Relaxed structures from a DFT study of these cases:
- a 2-atom W cluster on bare α-MoO3(010)
- a single W adatom on bare α-MoO3(010)
- a 3-atom W cluster on bare α-MoO3(010)
- a 4-atom W cluster on bare α-MoO3(010)
- a 5-atom W cluster on bare α-MoO3(010)
- a 6-atom W cluster on bare α-MoO3(010)

They can include metastable forms and reference structures, such as a clean host or a free molecule. Learned potentials proposed many of the starting structures, and made any amorphous part.

A slab (Mo18O54W2, net moment 2 μB), relaxed in PBEsol with the first 27 atoms held:
74
Lattice="11.0355 0 0 0 11.7096 0 0 0 24.7" pbc="T T F"
O 2.754 3.767 2
O 6.432 3.767 2
O 10.111 3.767 2
O 2.754 7.671 2
O 6.432 7.671 2
O 10.111 7.671 2
O 2.754 11.574 2
O 6.432 11.574 2
O 10.111 11.574 2
Mo 2.754 3.602 3.657
Mo 6.432 3.602 3.657
Mo 10.111 3.602 3.657
Mo 2.754 7.505 3.657
Mo 6.432 7.505 3.657
Mo 10.111 7.505 3.657
Mo 2.754 11.408 3.657
Mo 6.432 11.408 3.657
Mo 10.111 11.408 3.657
O 2.754 1.868 3.876
O 6.432 1.868 3.876
O 10.111 1.868 3.876
O 2.754 5.771 3.876
O 6.432 5.771 3.876
O 10.111 5.771 3.876
O 2.754 9.674 3.876
O 6.432 9.674 3.876
O 10.111 9.674 3.876
O 0.914 3.887 4.176
O 4.588 3.863 4.213
O 8.276 3.861 4.219
O 0.915 7.784 4.157
O 4.589 7.829 4.244
O 8.275 7.824 4.245
O 0.914 11.688 4.183
O 4.6 11.685 4.214
O 8.265 11.683 4.219
O 6.429 7.847 5.819
O 6.427 3.908 5.865
O 2.774 0.03 6.036
O 10.097 0.034 6.043
O 2.747 3.899 6.046
O 2.744 7.805 6.024
O 10.129 7.807 6.029
O 6.425 0.056 6.066
O 10.122 3.902 6.054
O 4.537 5.865 6.071
O 8.322 5.859 6.083
O 0.92 2.007 6.387
O 0.921 5.918 6.391
Mo 4.615 7.936 6.437
Mo 8.254 7.915 6.436
O 0.921 9.815 6.367
O 4.588 2.067 6.548
O 8.27 2.061 6.549
Mo 4.611 4.105 6.458
Mo 8.25 4.079 6.466
Mo 0.914 0.234 6.582
Mo 4.594 0.231 6.634
Mo 8.268 0.202 6.636
Mo 0.913 4.141 6.595
Mo 0.916 8.042 6.592
O 4.579 9.704 6.575
O 8.283 9.698 6.562
O 5.094 4.491 8.145
O 7.764 4.48 8.149
O 5.097 7.337 8.076
O 7.771 7.338 8.083
O 0.914 0.096 8.25
O 4.626 0.063 8.295
O 8.231 0.051 8.296
O 0.913 4.013 8.266
O 0.916 7.924 8.263
W 6.435 5.939 8.573
W 6.432 6.046 10.824

A slab (Mo18O54W2, net moment 2 μB), relaxed in rev-vdW-DF2 with the first 27 atoms held:
74
Lattice="11.0355 0 0 0 11.7096 0 0 0 24.7" pbc="T T F"
O 2.754 3.767 2
O 6.432 3.767 2
O 10.111 3.767 2
O 2.754 7.671 2
O 6.432 7.671 2
O 10.111 7.671 2
O 2.754 11.574 2
O 6.432 11.574 2
O 10.111 11.574 2
Mo 2.754 3.602 3.657
Mo 6.432 3.602 3.657
Mo 10.111 3.602 3.657
Mo 2.754 7.505 3.657
Mo 6.432 7.505 3.657
Mo 10.111 7.505 3.657
Mo 2.754 11.408 3.657
Mo 6.432 11.408 3.657
Mo 10.111 11.408 3.657
O 2.754 1.868 3.876
O 6.432 1.868 3.876
O 10.111 1.868 3.876
O 2.754 5.771 3.876
O 6.432 5.771 3.876
O 10.111 5.771 3.876
O 2.754 9.674 3.876
O 6.432 9.674 3.876
O 10.111 9.674 3.876
O 0.914 3.895 4.192
O 4.587 3.868 4.23
O 8.278 3.866 4.235
O 0.915 7.791 4.173
O 0.914 11.695 4.194
O 4.6 11.692 4.229
O 8.265 11.69 4.233
O 4.588 7.831 4.258
O 8.277 7.827 4.26
O 6.427 3.894 5.898
O 6.429 7.839 5.854
O 2.772 0.02 6.082
O 6.426 0.041 6.112
O 10.099 0.023 6.088
O 2.745 3.892 6.084
O 10.124 3.894 6.091
O 4.546 5.861 6.116
O 8.314 5.857 6.127
O 2.743 7.8 6.061
O 10.13 7.802 6.067
O 0.92 2.004 6.433
O 0.921 5.917 6.432
O 0.921 9.811 6.416
Mo 4.612 4.092 6.511
Mo 8.251 4.067 6.518
Mo 4.615 7.93 6.49
Mo 8.254 7.909 6.489
Mo 0.914 0.223 6.65
O 4.586 2.06 6.595
O 8.274 2.054 6.597
O 4.578 9.71 6.621
O 8.284 9.705 6.609
Mo 4.595 0.212 6.702
Mo 8.268 0.183 6.704
Mo 0.914 4.13 6.657
Mo 0.917 8.03 6.657
O 5.086 7.345 8.147
O 5.082 4.478 8.212
O 7.778 4.467 8.215
O 7.781 7.346 8.153
O 0.913 0.101 8.327
O 0.914 4.017 8.337
O 0.916 7.92 8.337
O 4.628 0.066 8.373
O 8.231 0.054 8.375
W 6.435 5.936 8.653
W 6.434 6.036 10.915

A slab (Mo18O54W3), relaxed in r2SCAN+rVV10 with the first 27 atoms held:
75
Lattice="11.0355 0 0 0 11.7096 0 0 0 24.7" pbc="T T F"
O 2.754 3.767 2
O 6.432 3.767 2
O 10.111 3.767 2
O 2.754 7.671 2
O 6.432 7.671 2
O 10.111 7.671 2
O 2.754 11.574 2
O 6.432 11.574 2
O 10.111 11.574 2
Mo 2.754 3.602 3.657
Mo 6.432 3.602 3.657
Mo 10.111 3.602 3.657
Mo 2.754 7.505 3.657
Mo 6.432 7.505 3.657
Mo 10.111 7.505 3.657
Mo 2.754 11.408 3.657
Mo 6.432 11.408 3.657
Mo 10.111 11.408 3.657
O 2.754 1.868 3.876
O 6.432 1.868 3.876
O 10.111 1.868 3.876
O 2.754 5.771 3.876
O 6.432 5.771 3.876
O 10.111 5.771 3.876
O 2.754 9.674 3.876
O 6.432 9.674 3.876
O 10.111 9.674 3.876
O 4.592 3.904 4.232
O 8.273 3.885 4.159
O 0.92 7.781 4.206
O 4.587 7.769 4.212
O 8.272 7.797 4.18
O 0.898 11.699 4.238
O 4.607 11.686 4.243
O 8.271 11.7 4.159
O 0.917 3.917 4.262
O 2.749 11.64 5.763
O 2.806 4.062 5.909
O 10.082 3.844 6.033
O 6.405 3.884 6.009
O 6.449 7.817 6.041
O 10.105 7.818 6.023
O 10.063 0.058 6.09
O 2.74 7.797 6.085
O 6.474 11.705 6.081
O 1.165 2.05 6.302
O 8.285 5.884 6.34
O 4.441 2.02 6.357
O 8.233 2.047 6.404
Mo 0.912 4.183 6.4
O 4.586 9.732 6.433
O 8.295 9.835 6.426
Mo 0.956 0.013 6.461
Mo 4.59 4.125 6.512
O 0.831 5.911 6.475
O 4.662 5.888 6.541
O 0.906 9.774 6.463
Mo 4.538 11.651 6.459
Mo 8.261 4.137 6.604
Mo 0.912 7.981 6.639
Mo 8.271 8.074 6.587
Mo 8.259 0.275 6.658
Mo 4.593 7.916 6.657
W 4.082 1.682 8.194
W 1.44 1.775 8.159
O 1.058 3.689 8.217
O 8.271 7.873 8.245
O 8.25 0.162 8.329
O 4.472 3.718 8.259
O 8.225 4.041 8.273
O 0.959 7.875 8.311
O 4.528 7.879 8.328
W 2.735 11.314 8.427
O 0.782 11.647 8.591
O 4.71 11.558 8.596

A slab (Mo18O54W3), relaxed in r2SCAN+rVV10 with the first 27 atoms held:
75
Lattice="11.0355 0 0 0 11.7096 0 0 0 24.7" pbc="T T F"
O 2.754 3.767 2
O 6.432 3.767 2
O 10.111 3.767 2
O 2.754 7.671 2
O 6.432 7.671 2
O 10.111 7.671 2
O 2.754 11.574 2
O 6.432 11.574 2
O 10.111 11.574 2
Mo 2.754 3.602 3.657
Mo 6.432 3.602 3.657
Mo 10.111 3.602 3.657
Mo 2.754 7.505 3.657
Mo 6.432 7.505 3.657
Mo 10.111 7.505 3.657
Mo 2.754 11.408 3.657
Mo 6.432 11.408 3.657
Mo 10.111 11.408 3.657
O 2.754 1.868 3.876
O 6.432 1.868 3.876
O 10.111 1.868 3.876
O 2.754 5.771 3.876
O 6.432 5.771 3.876
O 10.111 5.771 3.876
O 2.754 9.674 3.876
O 6.432 9.674 3.876
O 10.111 9.674 3.876
O 0.916 11.683 4.138
O 0.912 3.882 4.196
O 4.595 3.875 4.21
O 8.272 3.853 4.247
O 0.919 7.788 4.187
O 8.29 7.716 4.298
O 4.582 7.763 4.275
O 4.577 11.7 4.279
O 8.27 11.67 4.274
O 6.413 7.745 5.83
O 6.402 11.678 5.859
O 6.404 3.844 6.05
O 2.773 3.9 6.047
O 2.672 11.651 6.046
O 10.204 0.006 6.06
O 10.121 3.883 6.09
O 10.207 7.683 6.144
O 2.764 7.81 6.121
O 8.453 9.684 6.078
O 4.561 9.849 6.32
Mo 4.494 0.234 6.442
O 0.961 2.012 6.425
O 4.521 1.961 6.416
O 0.98 5.897 6.409
W 6.518 9.709 6.449
O 8.261 1.837 6.525
O 8.23 5.837 6.484
O 4.585 5.867 6.531
Mo 8.324 7.602 6.532
O 0.907 9.791 6.504
Mo 8.317 11.694 6.547
Mo 8.264 3.761 6.636
Mo 0.92 4.136 6.623
Mo 4.595 4.059 6.627
Mo 4.572 7.78 6.595
Mo 0.895 0.262 6.703
Mo 0.934 8.035 6.714
O 5.091 0.043 8.308
O 4.66 3.845 8.284
O 8.204 3.883 8.291
O 0.916 4 8.286
O 0.888 0.144 8.371
O 0.972 7.859 8.374
O 8.582 11.457 8.445
O 5.026 7.624 8.494
O 8.524 7.843 8.471
W 6.737 8.389 8.578
W 6.77 10.982 8.621

A slab (Mo18O54W3), relaxed in r2SCAN+rVV10 with the first 27 atoms held:
75
Lattice="11.0355 0 0 0 11.7096 0 0 0 24.7" pbc="T T F"
O 2.754 3.767 2
O 6.432 3.767 2
O 10.111 3.767 2
O 2.754 7.671 2
O 6.432 7.671 2
O 10.111 7.671 2
O 2.754 11.574 2
O 6.432 11.574 2
O 10.111 11.574 2
Mo 2.754 3.602 3.657
Mo 6.432 3.602 3.657
Mo 10.111 3.602 3.657
Mo 2.754 7.505 3.657
Mo 6.432 7.505 3.657
Mo 10.111 7.505 3.657
Mo 2.754 11.408 3.657
Mo 6.432 11.408 3.657
Mo 10.111 11.408 3.657
O 2.754 1.868 3.876
O 6.432 1.868 3.876
O 10.111 1.868 3.876
O 2.754 5.771 3.876
O 6.432 5.771 3.876
O 10.111 5.771 3.876
O 2.754 9.674 3.876
O 6.432 9.674 3.876
O 10.111 9.674 3.876
O 8.272 11.685 4.13
O 8.267 3.867 4.15
O 4.595 7.763 4.247
O 8.272 7.777 4.214
O 0.92 3.873 4.274
O 4.601 3.918 4.307
O 0.915 7.731 4.267
O 0.906 11.566 4.335
O 4.592 11.596 4.311
O 0.809 1.863 6.01
O 4.7 1.948 5.952
O 2.731 3.842 5.972
O 6.543 3.846 6.045
O 10.06 3.863 5.999
O 9.986 11.634 6.036
O 2.753 11.668 6.018
O 6.527 11.657 6.022
O 2.785 7.744 6.069
O 10.111 7.728 6.106
O 6.41 7.792 6.065
Mo 4.721 4.079 6.433
O 8.256 5.895 6.38
O 8.264 9.78 6.439
Mo 0.781 11.429 6.444
W 2.757 1.9 6.488
O 8.286 2.012 6.514
O 4.622 5.8 6.504
O 0.866 9.693 6.53
Mo 4.691 0.025 6.564
Mo 0.824 3.849 6.593
Mo 4.587 7.98 6.631
Mo 8.283 8.03 6.62
O 4.611 9.837 6.611
Mo 8.248 0.254 6.702
Mo 8.313 4.157 6.671
O 0.891 5.702 6.659
Mo 0.929 7.607 6.677
O 8.358 4.067 8.34
O 1.066 7.784 8.321
O 4.522 7.758 8.279
O 8.268 7.847 8.279
O 8.244 0.059 8.362
O 0.806 0.198 8.397
O 5.032 0.395 8.432
O 0.554 3.487 8.442
O 4.765 3.625 8.387
W 1.517 1.87 8.679
W 4.035 1.962 8.676

A slab (Mo18O54W3), relaxed in r2SCAN+rVV10 with the first 27 atoms held:
75
Lattice="11.0355 0 0 0 11.7096 0 0 0 24.7" pbc="T T F"
O 2.754 3.767 2
O 6.432 3.767 2
O 10.111 3.767 2
O 2.754 7.671 2
O 6.432 7.671 2
O 10.111 7.671 2
O 2.754 11.574 2
O 6.432 11.574 2
O 10.111 11.574 2
Mo 2.754 3.602 3.657
Mo 6.432 3.602 3.657
Mo 10.111 3.602 3.657
Mo 2.754 7.505 3.657
Mo 6.432 7.505 3.657
Mo 10.111 7.505 3.657
Mo 2.754 11.408 3.657
Mo 6.432 11.408 3.657
Mo 10.111 11.408 3.657
O 2.754 1.868 3.876
O 6.432 1.868 3.876
O 10.111 1.868 3.876
O 2.754 5.771 3.876
O 6.432 5.771 3.876
O 10.111 5.771 3.876
O 2.754 9.674 3.876
O 6.432 9.674 3.876
O 10.111 9.674 3.876
O 4.59 7.752 4.216
O 4.596 11.647 4.244
O 0.938 3.813 4.301
O 8.244 3.794 4.301
O 4.579 3.851 4.252
O 0.933 7.777 4.309
O 8.256 7.782 4.301
O 0.935 11.59 4.295
O 8.261 11.599 4.309
O 10.067 4.251 5.793
O 10.113 7.784 5.912
O 10.132 11.423 5.944
O 2.748 0.014 6.118
O 6.495 0.06 6.141
O 2.783 7.752 6.109
O 6.421 7.783 6.098
O 6.44 3.784 6.16
O 0.563 1.847 6.344
O 2.687 3.773 6.328
O 0.805 5.777 6.271
O 8.312 5.828 6.349
O 4.606 9.764 6.441
O 8.763 1.937 6.456
O 4.599 1.953 6.45
Mo 8.243 3.837 6.511
O 4.597 5.813 6.463
Mo 0.971 7.849 6.5
Mo 8.224 7.904 6.532
Mo 0.949 11.518 6.493
Mo 8.29 11.58 6.533
Mo 0.773 3.788 6.629
Mo 4.611 0.151 6.66
Mo 4.521 4.028 6.726
Mo 4.602 7.955 6.673
O 1.016 9.665 6.682
O 8.186 9.728 6.708
W 10.102 5.845 7.157
W 10.227 1.703 7.739
O 0.376 7.312 8.092
O 8.877 7.383 8.11
O 0.481 0.264 8.219
O 8.885 0.366 8.239
O 4.6 0.02 8.321
O 4.6 7.853 8.338
O 4.6 3.921 8.387
O 0.526 3.09 8.567
O 8.012 3.819 8.557
W 9.799 4.016 8.821

A slab (Mo18O54W3, net moment 2 μB), relaxed in r2SCAN+rVV10 with the first 27 atoms held:
75
Lattice="11.0355 0 0 0 11.7096 0 0 0 24.7" pbc="T T F"
O 2.754 3.767 2
O 6.432 3.767 2
O 10.111 3.767 2
O 2.754 7.671 2
O 6.432 7.671 2
O 10.111 7.671 2
O 2.754 11.574 2
O 6.432 11.574 2
O 10.111 11.574 2
Mo 2.754 3.602 3.657
Mo 6.432 3.602 3.657
Mo 10.111 3.602 3.657
Mo 2.754 7.505 3.657
Mo 6.432 7.505 3.657
Mo 10.111 7.505 3.657
Mo 2.754 11.408 3.657
Mo 6.432 11.408 3.657
Mo 10.111 11.408 3.657
O 2.754 1.868 3.876
O 6.432 1.868 3.876
O 10.111 1.868 3.876
O 2.754 5.771 3.876
O 6.432 5.771 3.876
O 10.111 5.771 3.876
O 2.754 9.674 3.876
O 6.432 9.674 3.876
O 10.111 9.674 3.876
O 0.92 3.881 4.198
O 0.918 7.776 4.152
O 0.914 11.683 4.206
O 4.593 11.666 4.227
O 4.575 3.841 4.285
O 8.292 3.806 4.316
O 4.57 7.781 4.3
O 8.281 7.753 4.29
O 8.273 11.65 4.255
O 6.402 3.837 5.837
O 6.407 7.767 5.86
O 10.208 3.761 6.138
O 2.762 3.91 6.13
O 8.472 5.79 6.099
O 2.673 7.736 6.054
O 10.211 7.811 6.071
O 2.769 11.698 6.057
O 6.41 11.654 6.064
O 10.121 11.694 6.085
O 4.571 5.916 6.315
O 0.988 1.996 6.406
W 6.53 5.798 6.439
Mo 4.499 8.028 6.434
O 0.962 9.825 6.423
O 4.514 9.76 6.437
O 8.223 1.931 6.493
O 4.563 1.957 6.514
Mo 8.318 3.706 6.525
O 0.899 5.89 6.497
Mo 8.326 7.803 6.535
O 8.269 9.647 6.511
Mo 4.594 0.136 6.627
Mo 0.92 0.244 6.619
Mo 4.558 3.852 6.595
Mo 8.264 11.591 6.631
Mo 0.917 4.142 6.709
Mo 0.905 8.082 6.7
O 0.909 0.103 8.282
O 5.093 7.824 8.311
O 4.681 11.66 8.286
O 8.209 11.68 8.289
O 0.947 3.963 8.369
O 8.572 7.557 8.443
O 0.906 7.957 8.368
O 5.024 3.707 8.48
O 8.523 3.943 8.469
W 6.739 4.481 8.579
W 6.77 7.059 8.617

A slab (Mo18O54W3, net moment 4 μB), relaxed in r2SCAN+rVV10 with the first 27 atoms held:
75
Lattice="11.0355 0 0 0 11.7096 0 0 0 24.7" pbc="T T F"
O 2.754 3.767 2
O 6.432 3.767 2
O 10.111 3.767 2
O 2.754 7.671 2
O 6.432 7.671 2
O 10.111 7.671 2
O 2.754 11.574 2
O 6.432 11.574 2
O 10.111 11.574 2
Mo 2.754 3.602 3.657
Mo 6.432 3.602 3.657
Mo 10.111 3.602 3.657
Mo 2.754 7.505 3.657
Mo 6.432 7.505 3.657
Mo 10.111 7.505 3.657
Mo 2.754 11.408 3.657
Mo 6.432 11.408 3.657
Mo 10.111 11.408 3.657
O 2.754 1.868 3.876
O 6.432 1.868 3.876
O 10.111 1.868 3.876
O 2.754 5.771 3.876
O 6.432 5.771 3.876
O 10.111 5.771 3.876
O 2.754 9.674 3.876
O 6.432 9.674 3.876
O 10.111 9.674 3.876
O 4.59 7.777 4.132
O 0.916 3.875 4.212
O 8.271 3.853 4.237
O 0.918 11.639 4.231
O 8.262 11.65 4.236
O 4.586 3.78 4.306
O 0.914 7.785 4.321
O 8.29 7.782 4.256
O 4.589 11.663 4.376
O 2.763 7.683 5.917
O 10.161 7.716 5.937
O 6.42 7.868 5.919
O 4.658 5.853 5.966
O 10.157 11.611 6.034
O 6.426 3.849 6.102
O 2.722 3.982 6.112
O 10.129 4.039 6.135
O 2.633 11.624 6.075
O 6.458 11.65 6.155
O 0.878 2.091 6.331
O 8.22 5.938 6.334
Mo 8.269 8.04 6.342
O 8.341 1.994 6.412
Mo 0.942 7.661 6.423
O 8.377 9.772 6.429
Mo 4.557 0.222 6.539
Mo 4.567 4.093 6.501
Mo 4.647 7.665 6.512
Mo 8.281 0.247 6.616
Mo 0.882 0.356 6.57
Mo 8.273 4.176 6.595
O 4.355 9.699 6.62
O 4.516 1.958 6.718
Mo 0.909 4.022 6.804
O 0.955 5.978 7.077
O 0.953 8.893 7.573
O 0.872 0.145 8.228
O 7.824 7.772 8.203
O 8.341 0.063 8.276
O 8.244 4.079 8.266
O 4.424 4.847 8.252
O 4.491 11.388 8.343
O 0.953 3.719 8.433
W 4.357 9.417 8.504
W 4.219 6.685 8.768
W 6.267 8 9.177
O 3.109 8.196 9.267
O 5.673 9.534 10.009

A slab (Mo18O54W3), relaxed in PBEsol with the first 27 atoms held:
75
Lattice="11.0355 0 0 0 11.7096 0 0 0 24.7" pbc="T T F"
O 2.754 3.767 2
O 6.432 3.767 2
O 10.111 3.767 2
O 2.754 7.671 2
O 6.432 7.671 2
O 10.111 7.671 2
O 2.754 11.574 2
O 6.432 11.574 2
O 10.111 11.574 2
Mo 2.754 3.602 3.657
Mo 6.432 3.602 3.657
Mo 10.111 3.602 3.657
Mo 2.754 7.505 3.657
Mo 6.432 7.505 3.657
Mo 10.111 7.505 3.657
Mo 2.754 11.408 3.657
Mo 6.432 11.408 3.657
Mo 10.111 11.408 3.657
O 2.754 1.868 3.876
O 6.432 1.868 3.876
O 10.111 1.868 3.876
O 2.754 5.771 3.876
O 6.432 5.771 3.876
O 10.111 5.771 3.876
O 2.754 9.674 3.876
O 6.432 9.674 3.876
O 10.111 9.674 3.876
O 4.579 3.83 4.244
O 4.593 7.73 4.209
O 4.603 11.627 4.229
O 0.934 3.804 4.333
O 8.255 3.78 4.33
O 0.927 7.767 4.311
O 8.261 7.776 4.303
O 0.927 11.575 4.297
O 8.263 11.592 4.332
O 10.082 4.269 5.79
O 10.111 7.764 5.898
O 10.131 11.458 5.932
O 2.774 7.751 6.117
O 6.428 7.773 6.108
O 2.748 11.68 6.1
O 6.491 0.021 6.167
O 6.442 3.771 6.164
O 0.605 1.846 6.334
O 0.847 5.742 6.343
O 2.67 3.746 6.405
O 8.293 5.794 6.35
O 4.592 1.91 6.472
O 8.713 1.96 6.453
Mo 8.263 3.834 6.508
O 4.585 5.782 6.485
Mo 0.97 7.822 6.482
Mo 8.231 7.859 6.499
O 4.604 9.731 6.467
Mo 0.958 11.494 6.468
Mo 8.289 11.539 6.515
Mo 0.778 3.769 6.622
Mo 4.611 0.074 6.675
Mo 4.545 3.962 6.739
Mo 4.604 7.879 6.685
O 0.995 9.654 6.664
O 8.212 9.702 6.682
W 10.11 5.84 7.176
W 10.231 1.7 7.697
O 0.319 7.312 8.084
O 8.88 7.339 8.099
O 0.468 0.26 8.181
O 8.862 0.35 8.194
O 4.588 11.684 8.34
O 4.651 3.877 8.402
O 4.609 7.795 8.353
O 0.516 3.075 8.543
O 7.985 3.779 8.52
W 9.778 3.989 8.801

A slab (Mo18O54W3), relaxed in rev-vdW-DF2 with the first 27 atoms held:
75
Lattice="11.0355 0 0 0 11.7096 0 0 0 24.7" pbc="T T F"
O 2.754 3.767 2
O 6.432 3.767 2
O 10.111 3.767 2
O 2.754 7.671 2
O 6.432 7.671 2
O 10.111 7.671 2
O 2.754 11.574 2
O 6.432 11.574 2
O 10.111 11.574 2
Mo 2.754 3.602 3.657
Mo 6.432 3.602 3.657
Mo 10.111 3.602 3.657
Mo 2.754 7.505 3.657
Mo 6.432 7.505 3.657
Mo 10.111 7.505 3.657
Mo 2.754 11.408 3.657
Mo 6.432 11.408 3.657
Mo 10.111 11.408 3.657
O 2.754 1.868 3.876
O 6.432 1.868 3.876
O 10.111 1.868 3.876
O 2.754 5.771 3.876
O 6.432 5.771 3.876
O 10.111 5.771 3.876
O 2.754 9.674 3.876
O 6.432 9.674 3.876
O 10.111 9.674 3.876
O 4.595 7.739 4.224
O 0.933 3.809 4.33
O 4.581 3.839 4.263
O 0.929 7.773 4.323
O 8.258 7.784 4.32
O 0.929 11.585 4.308
O 4.604 11.638 4.252
O 8.26 11.603 4.337
O 8.252 3.789 4.35
O 10.086 4.272 5.851
O 10.11 7.782 5.935
O 10.133 11.41 5.968
O 2.74 0.005 6.135
O 2.779 7.744 6.144
O 6.426 7.772 6.147
O 6.497 0.059 6.214
O 6.436 3.756 6.211
O 0.55 1.871 6.379
O 0.869 5.739 6.415
O 8.292 5.806 6.406
O 4.588 1.929 6.53
O 8.747 1.944 6.478
O 2.66 3.731 6.49
O 4.585 5.78 6.543
Mo 0.976 7.834 6.528
O 4.604 9.742 6.51
Mo 0.951 11.516 6.513
Mo 8.251 3.832 6.56
Mo 8.229 7.895 6.55
Mo 8.299 11.59 6.558
Mo 4.611 0.076 6.736
Mo 0.774 3.778 6.719
O 1.022 9.668 6.719
O 8.195 9.724 6.736
Mo 4.545 3.954 6.827
Mo 4.604 7.88 6.75
W 10.103 5.854 7.247
W 10.22 1.703 7.821
O 0.317 7.332 8.146
O 8.853 7.372 8.165
O 0.497 0.298 8.258
O 8.856 0.386 8.291
O 4.603 7.815 8.426
O 4.583 11.691 8.41
O 4.663 3.889 8.498
O 0.527 3.126 8.643
O 7.961 3.827 8.596
W 9.756 4.031 8.897

A slab (Mo18O54W3), relaxed in PBEsol with the first 27 atoms held:
75
Lattice="11.0355 0 0 0 11.7096 0 0 0 24.7" pbc="T T F"
O 2.754 3.767 2
O 6.432 3.767 2
O 10.111 3.767 2
O 2.754 7.671 2
O 6.432 7.671 2
O 10.111 7.671 2
O 2.754 11.574 2
O 6.432 11.574 2
O 10.111 11.574 2
Mo 2.754 3.602 3.657
Mo 6.432 3.602 3.657
Mo 10.111 3.602 3.657
Mo 2.754 7.505 3.657
Mo 6.432 7.505 3.657
Mo 10.111 7.505 3.657
Mo 2.754 11.408 3.657
Mo 6.432 11.408 3.657
Mo 10.111 11.408 3.657
O 2.754 1.868 3.876
O 6.432 1.868 3.876
O 10.111 1.868 3.876
O 2.754 5.771 3.876
O 6.432 5.771 3.876
O 10.111 5.771 3.876
O 2.754 9.674 3.876
O 6.432 9.674 3.876
O 10.111 9.674 3.876
O 0.916 3.865 4.226
O 0.913 7.755 4.215
O 4.593 11.649 4.246
O 8.27 11.648 4.245
O 0.914 11.669 4.215
O 4.572 3.801 4.29
O 8.292 3.803 4.278
O 4.583 7.77 4.266
O 8.283 7.769 4.26
O 6.438 3.86 5.798
O 6.44 7.787 5.794
O 4.51 5.81 6.104
O 8.355 5.805 6.116
O 6.432 11.644 6.053
O 2.769 11.701 6.079
O 10.095 11.702 6.08
O 2.738 3.819 6.242
O 10.122 3.822 6.243
O 2.731 7.776 6.184
O 10.127 7.773 6.205
W 6.432 5.811 6.355
O 0.913 9.774 6.421
O 4.653 1.949 6.545
O 8.212 1.95 6.548
O 0.917 1.982 6.451
O 0.912 5.863 6.529
O 4.606 9.676 6.542
O 8.256 9.681 6.546
Mo 0.913 0.197 6.613
Mo 4.591 3.731 6.606
Mo 8.275 3.737 6.619
Mo 4.59 7.877 6.593
Mo 8.279 7.89 6.609
Mo 4.607 11.652 6.622
Mo 8.255 11.669 6.624
Mo 0.919 8.017 6.721
Mo 0.915 4.093 6.756
O 0.914 0.033 8.277
O 4.69 11.681 8.29
O 8.175 11.681 8.293
O 0.914 3.941 8.42
O 0.928 7.94 8.392
O 4.608 3.936 8.522
O 8.225 3.928 8.529
W 6.415 4.531 8.513
W 6.415 7.119 8.503
O 4.592 7.681 8.505
O 8.235 7.706 8.518

A slab (Mo18O54W3), relaxed in rev-vdW-DF2 with the first 27 atoms held:
75
Lattice="11.0355 0 0 0 11.7096 0 0 0 24.7" pbc="T T F"
O 2.754 3.767 2
O 6.432 3.767 2
O 10.111 3.767 2
O 2.754 7.671 2
O 6.432 7.671 2
O 10.111 7.671 2
O 2.754 11.574 2
O 6.432 11.574 2
O 10.111 11.574 2
Mo 2.754 3.602 3.657
Mo 6.432 3.602 3.657
Mo 10.111 3.602 3.657
Mo 2.754 7.505 3.657
Mo 6.432 7.505 3.657
Mo 10.111 7.505 3.657
Mo 2.754 11.408 3.657
Mo 6.432 11.408 3.657
Mo 10.111 11.408 3.657
O 2.754 1.868 3.876
O 6.432 1.868 3.876
O 10.111 1.868 3.876
O 2.754 5.771 3.876
O 6.432 5.771 3.876
O 10.111 5.771 3.876
O 2.754 9.674 3.876
O 6.432 9.674 3.876
O 10.111 9.674 3.876
O 4.58 3.843 4.244
O 8.285 3.846 4.225
O 0.914 3.892 4.22
O 0.916 7.784 4.204
O 4.594 7.808 4.228
O 8.269 7.804 4.201
O 0.915 11.693 4.208
O 4.597 11.679 4.24
O 8.267 11.677 4.239
O 6.445 3.864 5.85
O 6.445 7.788 5.847
O 4.514 5.819 6.121
O 8.357 5.825 6.145
O 6.432 11.649 6.108
O 2.77 11.707 6.114
O 10.091 11.704 6.117
O 2.73 3.828 6.242
O 2.724 7.785 6.202
O 10.13 7.788 6.201
O 10.123 3.829 6.267
W 6.436 5.818 6.421
O 0.913 9.794 6.449
O 0.911 1.992 6.477
O 4.658 1.96 6.595
O 8.207 1.958 6.61
O 0.909 5.879 6.562
O 4.614 9.69 6.606
O 8.254 9.691 6.624
Mo 0.912 0.202 6.675
Mo 8.281 3.748 6.74
Mo 4.587 3.761 6.705
Mo 4.586 7.885 6.698
Mo 8.281 7.883 6.731
Mo 4.607 11.68 6.707
Mo 8.255 11.666 6.716
Mo 0.918 4.102 6.807
Mo 0.913 8.029 6.769
O 0.913 0.062 8.349
O 0.908 7.968 8.45
O 4.658 11.699 8.383
O 8.201 11.702 8.391
O 0.929 3.953 8.48
O 4.524 4.022 8.578
O 8.285 3.994 8.609
W 6.405 4.569 8.598
W 6.403 7.093 8.593
O 4.511 7.619 8.568
O 8.299 7.635 8.594
